Relaxed structures from a DFT study of CF3 adsorbed on Rh(211)

They can include metastable forms and reference structures, such as a clean host or a free molecule. Learned potentials proposed many of the starting structures, and made any amorphous part.

A slab (CF3Rh72), relaxed in rev-vdW-DF2 with the first 36 atoms held:
76
Lattice="10.4379 0 0 -2.0876 10.227 0 0 0 25" pbc="T T F"
Rh 9.394 0.852 6
Rh 7.307 2.557 6
Rh 5.219 4.261 6
Rh 3.131 5.966 6
Rh 1.044 7.67 6
Rh -1.044 9.375 6
Rh 3.479 0 6.778
Rh 1.392 1.704 6.778
Rh -0.696 3.409 6.778
Rh 7.654 5.114 6.778
Rh 5.567 6.818 6.778
Rh 3.479 8.523 6.778
Rh 5.915 0.852 7.556
Rh 3.827 2.557 7.556
Rh 1.74 4.261 7.556
Rh -0.348 5.966 7.556
Rh 8.002 7.67 7.556
Rh 5.915 9.375 7.556
Rh 0 0 8.334
Rh 8.35 1.704 8.334
Rh 6.263 3.409 8.334
Rh 4.175 5.114 8.334
Rh 2.088 6.818 8.334
Rh 0 8.523 8.334
Rh 2.436 0.852 9.112
Rh 0.348 2.557 9.112
Rh 8.698 4.261 9.112
Rh 6.611 5.966 9.112
Rh 4.523 7.67 9.112
Rh 2.436 9.375 9.112
Rh 6.959 0 9.89
Rh 4.871 1.704 9.89
Rh 2.783 3.409 9.89
Rh 0.696 5.114 9.89
Rh -1.392 6.818 9.89
Rh 6.959 8.523 9.89
Rh 9.382 0.84 10.656
Rh 7.292 2.543 10.655
Rh 5.207 4.248 10.657
Rh 3.12 5.952 10.657
Rh 1.032 7.655 10.655
Rh -1.054 9.36 10.659
Rh 1.372 1.681 11.396
Rh 9.722 3.39 11.395
Rh 7.633 5.093 11.398
Rh 5.549 6.798 11.398
Rh 3.459 8.498 11.398
Rh 1.376 10.204 11.395
Rh 5.926 0.838 12.203
Rh 3.827 2.554 12.178
Rh 1.738 4.26 12.178
Rh -0.358 5.971 12.184
Rh 8.003 7.673 12.18
Rh 5.912 9.377 12.177
Rh 8.355 1.711 13.027
Rh 6.262 3.41 13.04
Rh 4.173 5.114 13.04
Rh 2.085 6.818 13.041
Rh -0.001 8.525 13.039
Rh 8.341 10.219 13.042
Rh 2.421 0.844 13.692
Rh 0.339 2.551 13.692
Rh 8.691 4.255 13.694
Rh 6.602 5.955 13.697
Rh 4.508 7.659 13.695
Rh 2.421 9.366 13.692
Rh 4.82 1.668 14.413
Rh 2.745 3.367 14.416
Rh 0.66 5.07 14.413
Rh 9.012 6.783 14.419
Rh 4.835 10.212 14.428
Rh 6.907 8.479 14.469
C 6.82 8.998 16.421
F 5.72 9.859 16.702
F 7.905 9.684 16.858
F 6.648 7.948 17.262

A slab (CF3Rh72), relaxed in rev-vdW-DF2 with the first 36 atoms held:
76
Lattice="10.4379 0 0 -2.0876 10.227 0 0 0 25" pbc="T T F"
Rh 9.394 0.852 6
Rh 7.307 2.557 6
Rh 5.219 4.261 6
Rh 3.131 5.966 6
Rh 1.044 7.67 6
Rh -1.044 9.375 6
Rh 3.479 0 6.778
Rh 1.392 1.704 6.778
Rh -0.696 3.409 6.778
Rh 7.654 5.114 6.778
Rh 5.567 6.818 6.778
Rh 3.479 8.523 6.778
Rh 5.915 0.852 7.556
Rh 3.827 2.557 7.556
Rh 1.74 4.261 7.556
Rh -0.348 5.966 7.556
Rh 8.002 7.67 7.556
Rh 5.915 9.375 7.556
Rh 0 0 8.334
Rh 8.35 1.704 8.334
Rh 6.263 3.409 8.334
Rh 4.175 5.114 8.334
Rh 2.088 6.818 8.334
Rh 0 8.523 8.334
Rh 2.436 0.852 9.112
Rh 0.348 2.557 9.112
Rh 8.698 4.261 9.112
Rh 6.611 5.966 9.112
Rh 4.523 7.67 9.112
Rh 2.436 9.375 9.112
Rh 6.959 0 9.89
Rh 4.871 1.704 9.89
Rh 2.783 3.409 9.89
Rh 0.696 5.114 9.89
Rh -1.392 6.818 9.89
Rh 6.959 8.523 9.89
Rh 9.382 0.837 10.655
Rh 7.296 2.542 10.659
Rh 5.207 4.249 10.657
Rh 3.116 5.952 10.655
Rh 1.032 7.657 10.657
Rh -1.055 9.361 10.657
Rh 1.372 1.679 11.398
Rh 9.726 3.386 11.395
Rh 7.634 5.089 11.396
Rh 5.547 6.799 11.395
Rh 3.457 8.502 11.398
Rh 1.374 10.207 11.398
Rh 5.915 0.854 12.18
Rh 3.825 2.559 12.177
Rh 1.751 4.247 12.203
Rh -0.349 5.963 12.178
Rh 8.001 7.669 12.178
Rh 5.904 9.38 12.184
Rh 10.435 0 13.041
Rh 8.349 1.707 13.038
Rh 6.254 3.401 13.043
Rh 4.18 5.119 13.027
Rh 2.087 6.819 13.04
Rh -0.002 8.523 13.04
Rh 2.421 0.841 13.694
Rh 0.333 2.548 13.692
Rh 8.684 4.253 13.693
Rh 6.602 5.96 13.693
Rh 4.516 7.663 13.694
Rh 2.428 9.364 13.697
Rh 2.746 3.393 14.428
Rh 0.646 5.077 14.413
Rh 9.009 6.777 14.416
Rh 6.923 8.48 14.413
Rh 4.837 10.191 14.419
Rh 4.819 1.66 14.47
C 4.7 2.139 16.43
F 3.62 3.031 16.701
F 5.794 2.783 16.91
F 4.472 1.079 17.244

A slab (CF3Rh72), relaxed in rev-vdW-DF2 with the first 36 atoms held:
76
Lattice="10.4379 0 0 -2.0876 10.227 0 0 0 25" pbc="T T F"
Rh 9.394 0.852 6
Rh 7.307 2.557 6
Rh 5.219 4.261 6
Rh 3.131 5.966 6
Rh 1.044 7.67 6
Rh -1.044 9.375 6
Rh 3.479 0 6.778
Rh 1.392 1.704 6.778
Rh -0.696 3.409 6.778
Rh 7.654 5.114 6.778
Rh 5.567 6.818 6.778
Rh 3.479 8.523 6.778
Rh 5.915 0.852 7.556
Rh 3.827 2.557 7.556
Rh 1.74 4.261 7.556
Rh -0.348 5.966 7.556
Rh 8.002 7.67 7.556
Rh 5.915 9.375 7.556
Rh 0 0 8.334
Rh 8.35 1.704 8.334
Rh 6.263 3.409 8.334
Rh 4.175 5.114 8.334
Rh 2.088 6.818 8.334
Rh 0 8.523 8.334
Rh 2.436 0.852 9.112
Rh 0.348 2.557 9.112
Rh 8.698 4.261 9.112
Rh 6.611 5.966 9.112
Rh 4.523 7.67 9.112
Rh 2.436 9.375 9.112
Rh 6.959 0 9.89
Rh 4.871 1.704 9.89
Rh 2.783 3.409 9.89
Rh 0.696 5.114 9.89
Rh -1.392 6.818 9.89
Rh 6.959 8.523 9.89
Rh 9.382 0.839 10.657
Rh 7.295 2.543 10.657
Rh 5.207 4.246 10.655
Rh 3.121 5.951 10.659
Rh 1.032 7.658 10.657
Rh -1.059 9.361 10.655
Rh 1.37 1.684 11.398
Rh 9.724 3.389 11.398
Rh 7.635 5.088 11.398
Rh 5.551 6.795 11.395
Rh 3.459 8.498 11.396
Rh 1.371 10.208 11.395
Rh 5.913 0.851 12.178
Rh 3.817 2.562 12.184
Rh 1.74 4.263 12.18
Rh -0.351 5.968 12.177
Rh 8.014 7.656 12.203
Rh 5.914 9.372 12.178
Rh 0 0.001 13.041
Rh 8.348 1.705 13.04
Rh 6.26 3.409 13.041
Rh 4.174 5.115 13.039
Rh 2.079 6.81 13.043
Rh 0.005 8.528 13.028
Rh 2.428 0.845 13.694
Rh 0.34 2.545 13.697
Rh 8.683 4.249 13.695
Rh 6.596 5.957 13.692
Rh 4.509 7.662 13.692
Rh 2.427 9.368 13.693
Rh 4.835 1.661 14.413
Rh 2.749 3.373 14.419
Rh 9.01 6.803 14.428
Rh 6.908 8.486 14.413
Rh 4.833 10.185 14.416
Rh 0.643 5.069 14.469
C 0.547 5.57 16.425
F -0.54 6.45 16.702
F 1.64 6.231 16.88
F 0.345 4.516 17.254

A slab (CF3Rh72), relaxed in rev-vdW-DF2 with the first 36 atoms held:
76
Lattice="10.4379 0 0 -2.0876 10.227 0 0 0 25" pbc="T T F"
Rh 9.394 0.852 6
Rh 7.307 2.557 6
Rh 5.219 4.261 6
Rh 3.131 5.966 6
Rh 1.044 7.67 6
Rh -1.044 9.375 6
Rh 3.479 0 6.778
Rh 1.392 1.704 6.778
Rh -0.696 3.409 6.778
Rh 7.654 5.114 6.778
Rh 5.567 6.818 6.778
Rh 3.479 8.523 6.778
Rh 5.915 0.852 7.556
Rh 3.827 2.557 7.556
Rh 1.74 4.261 7.556
Rh -0.348 5.966 7.556
Rh 8.002 7.67 7.556
Rh 5.915 9.375 7.556
Rh 0 0 8.334
Rh 8.35 1.704 8.334
Rh 6.263 3.409 8.334
Rh 4.175 5.114 8.334
Rh 2.088 6.818 8.334
Rh 0 8.523 8.334
Rh 2.436 0.852 9.112
Rh 0.348 2.557 9.112
Rh 8.698 4.261 9.112
Rh 6.611 5.966 9.112
Rh 4.523 7.67 9.112
Rh 2.436 9.375 9.112
Rh 6.959 0 9.89
Rh 4.871 1.704 9.89
Rh 2.783 3.409 9.89
Rh 0.696 5.114 9.89
Rh -1.392 6.818 9.89
Rh 6.959 8.523 9.89
Rh 9.384 0.835 10.655
Rh 7.296 2.543 10.657
Rh 5.207 4.248 10.659
Rh 3.119 5.951 10.655
Rh 1.033 7.657 10.657
Rh -1.055 9.36 10.657
Rh 1.376 1.679 11.398
Rh 9.727 3.385 11.395
Rh 7.635 5.089 11.396
Rh 5.548 6.798 11.395
Rh 3.459 8.498 11.398
Rh 1.375 10.206 11.398
Rh 5.917 0.85 12.177
Rh 3.829 2.558 12.18
Rh 1.747 4.252 12.184
Rh -0.349 5.964 12.178
Rh 8 7.669 12.178
Rh 5.899 9.383 12.204
Rh 0.001 0 13.04
Rh 8.355 1.71 13.028
Rh 6.256 3.398 13.042
Rh 4.177 5.112 13.039
Rh 2.088 6.815 13.041
Rh 0.001 8.52 13.04
Rh 2.426 0.842 13.697
Rh 0.342 2.548 13.694
Rh 8.694 4.252 13.693
Rh 6.606 5.95 13.692
Rh 4.518 7.654 13.692
Rh 2.427 9.357 13.694
Rh 2.755 3.368 14.419
Rh 0.661 5.07 14.413
Rh 9.013 6.772 14.416
Rh 6.933 8.465 14.413
Rh 4.863 10.188 14.427
Rh 4.838 1.644 14.469
C 5.352 1.644 16.424
F 6.423 0.743 16.699
F 5.797 2.842 16.876
F 4.358 1.248 17.256

A slab (CF3Rh72), relaxed in rev-vdW-DF2 with the first 36 atoms held:
76
Lattice="10.4379 0 0 -2.0876 10.227 0 0 0 25" pbc="T T F"
Rh 9.394 0.852 6
Rh 7.307 2.557 6
Rh 5.219 4.261 6
Rh 3.131 5.966 6
Rh 1.044 7.67 6
Rh -1.044 9.375 6
Rh 3.479 0 6.778
Rh 1.392 1.704 6.778
Rh -0.696 3.409 6.778
Rh 7.654 5.114 6.778
Rh 5.567 6.818 6.778
Rh 3.479 8.523 6.778
Rh 5.915 0.852 7.556
Rh 3.827 2.557 7.556
Rh 1.74 4.261 7.556
Rh -0.348 5.966 7.556
Rh 8.002 7.67 7.556
Rh 5.915 9.375 7.556
Rh 0 0 8.334
Rh 8.35 1.704 8.334
Rh 6.263 3.409 8.334
Rh 4.175 5.114 8.334
Rh 2.088 6.818 8.334
Rh 0 8.523 8.334
Rh 2.436 0.852 9.112
Rh 0.348 2.557 9.112
Rh 8.698 4.261 9.112
Rh 6.611 5.966 9.112
Rh 4.523 7.67 9.112
Rh 2.436 9.375 9.112
Rh 6.959 0 9.89
Rh 4.871 1.704 9.89
Rh 2.783 3.409 9.89
Rh 0.696 5.114 9.89
Rh -1.392 6.818 9.89
Rh 6.959 8.523 9.89
Rh 9.384 0.838 10.659
Rh 7.295 2.544 10.657
Rh 5.204 4.248 10.655
Rh 3.119 5.952 10.657
Rh 1.033 7.657 10.657
Rh -1.056 9.36 10.655
Rh 1.376 1.682 11.395
Rh 9.722 3.385 11.396
Rh 7.634 5.094 11.395
Rh 5.545 6.797 11.398
Rh 3.462 8.502 11.398
Rh 1.372 10.202 11.398
Rh 5.912 0.854 12.177
Rh 3.838 2.542 12.204
Rh 1.739 4.258 12.178
Rh -0.35 5.965 12.178
Rh 7.992 7.675 12.184
Rh 5.915 9.377 12.18
Rh 10.436 0.002 13.039
Rh 8.341 1.696 13.042
Rh 6.268 3.415 13.027
Rh 4.175 5.114 13.041
Rh 2.085 6.818 13.04
Rh -0.003 8.522 13.041
Rh 2.421 0.844 13.692
Rh 0.333 2.549 13.692
Rh 8.69 4.255 13.693
Rh 6.603 5.958 13.694
Rh 4.515 7.659 13.697
Rh 2.42 9.363 13.695
Rh 4.834 1.689 14.428
Rh 2.733 3.373 14.413
Rh 0.658 5.071 14.416
Rh 9.011 6.775 14.413
Rh 6.924 8.487 14.419
Rh 4.818 10.182 14.47
C 6.797 0.445 16.428
F 5.716 1.333 16.701
F 7.891 1.094 16.894
F 4.492 9.616 17.25
